Relaxed structures from a DFT study of hexafluoroacetylacetone (enol) adsorbed on bare TiN(100)

They can include metastable forms and reference structures, such as a clean host or a free molecule. Learned potentials proposed many of the starting structures, and made any amorphous part.

A slab (C5F6H2N52O2Ti52), relaxed in vdW-DF2 with the first 52 atoms held:
119
Lattice="11.0371 0 0 0 11.0371 0 0 0 27.6696" pbc="T T F"
N 0 0 5.124
Ti 2.122 0.424 5.124
N 4.245 0.849 5.124
Ti 6.367 1.274 5.124
N 8.491 1.698 5.124
Ti 10.613 2.122 5.124
N 1.698 2.547 5.124
Ti 3.821 2.972 5.124
N 5.943 3.396 5.124
Ti 8.065 3.821 5.124
N 10.188 4.245 5.124
Ti 1.274 4.67 5.124
N 3.396 5.094 5.124
Ti 5.519 5.519 5.124
N 7.641 5.943 5.124
Ti 9.763 6.367 5.124
N 0.849 6.792 5.124
Ti 2.972 7.217 5.124
N 5.094 7.641 5.124
Ti 7.217 8.065 5.124
N 9.339 8.491 5.124
Ti 0.424 8.915 5.124
N 2.547 9.339 5.124
Ti 4.67 9.763 5.124
N 6.792 10.188 5.124
Ti 8.915 10.613 5.124
Ti 0 0 7.288
N 2.122 0.424 7.288
Ti 4.245 0.849 7.288
N 6.367 1.274 7.288
Ti 8.491 1.698 7.288
N 10.613 2.122 7.288
Ti 1.698 2.547 7.288
N 3.821 2.972 7.288
Ti 5.943 3.396 7.288
N 8.065 3.821 7.288
Ti 10.188 4.245 7.288
N 1.274 4.67 7.288
Ti 3.396 5.094 7.288
N 5.519 5.519 7.288
Ti 7.641 5.943 7.288
N 9.763 6.367 7.288
Ti 0.849 6.792 7.288
N 2.972 7.217 7.288
Ti 5.094 7.641 7.288
N 7.217 8.065 7.288
Ti 9.339 8.491 7.288
N 0.424 8.915 7.288
Ti 2.547 9.339 7.288
N 4.67 9.763 7.288
Ti 6.792 10.188 7.288
N 8.915 10.613 7.288
Ti 2.116 0.458 9.441
Ti 6.359 1.275 9.445
Ti 8.077 3.821 9.447
Ti 5.501 5.512 9.448
Ti 7.226 8.069 9.443
Ti 4.67 9.761 9.446
Ti 8.912 10.618 9.446
N 0.001 -0.001 9.477
N 4.24 0.854 9.477
N 8.496 1.702 9.479
Ti 10.647 2.145 9.454
N 1.696 2.551 9.501
Ti 3.776 2.984 9.463
N 5.937 3.396 9.482
N 10.192 4.247 9.484
Ti 1.281 4.66 9.498
N 3.393 5.092 9.481
N 7.646 5.943 9.475
Ti 9.805 6.364 9.457
N 0.851 6.784 9.511
Ti 2.941 7.187 9.461
N 5.09 7.638 9.474
N 9.343 8.49 9.477
Ti 0.429 8.892 9.452
N 2.546 9.34 9.481
N 6.791 10.19 9.473
Ti 0 0.001 11.504
Ti 4.241 0.858 11.509
Ti 8.481 1.691 11.507
Ti 5.96 3.4 11.513
Ti 7.635 5.946 11.499
Ti 5.11 7.649 11.499
Ti 9.332 8.495 11.513
Ti 2.555 9.337 11.502
Ti 6.788 10.191 11.511
N 2.125 0.411 11.597
N 6.368 1.273 11.643
N 10.597 2.112 11.614
N 3.832 2.97 11.632
N 8.053 3.818 11.621
Ti 10.174 4.239 11.555
N 1.272 4.646 11.604
Ti 3.419 5.083 11.586
N 5.537 5.524 11.609
N 9.752 6.377 11.608
N 2.988 7.246 11.593
N 7.217 8.07 11.643
N 0.421 8.923 11.636
N 4.671 9.766 11.642
N 8.911 10.616 11.642
Ti 0.819 6.816 11.727
Ti 1.687 2.529 11.848
F 1.678 2.413 13.701
H 2.786 6.364 13.789
O 0.981 6.647 13.787
O 3.464 5.643 13.861
F 9.785 4.469 13.999
C 0.721 5.694 14.694
F 9.492 6.524 14.819
F 5.173 3.798 14.905
C 3.017 4.807 14.909
C 10.293 5.431 14.965
C 1.63 4.873 15.295
C 3.913 3.925 15.386
H 1.292 4.157 16.027
F 10.023 4.866 16.169
F 3.651 3.004 16.326
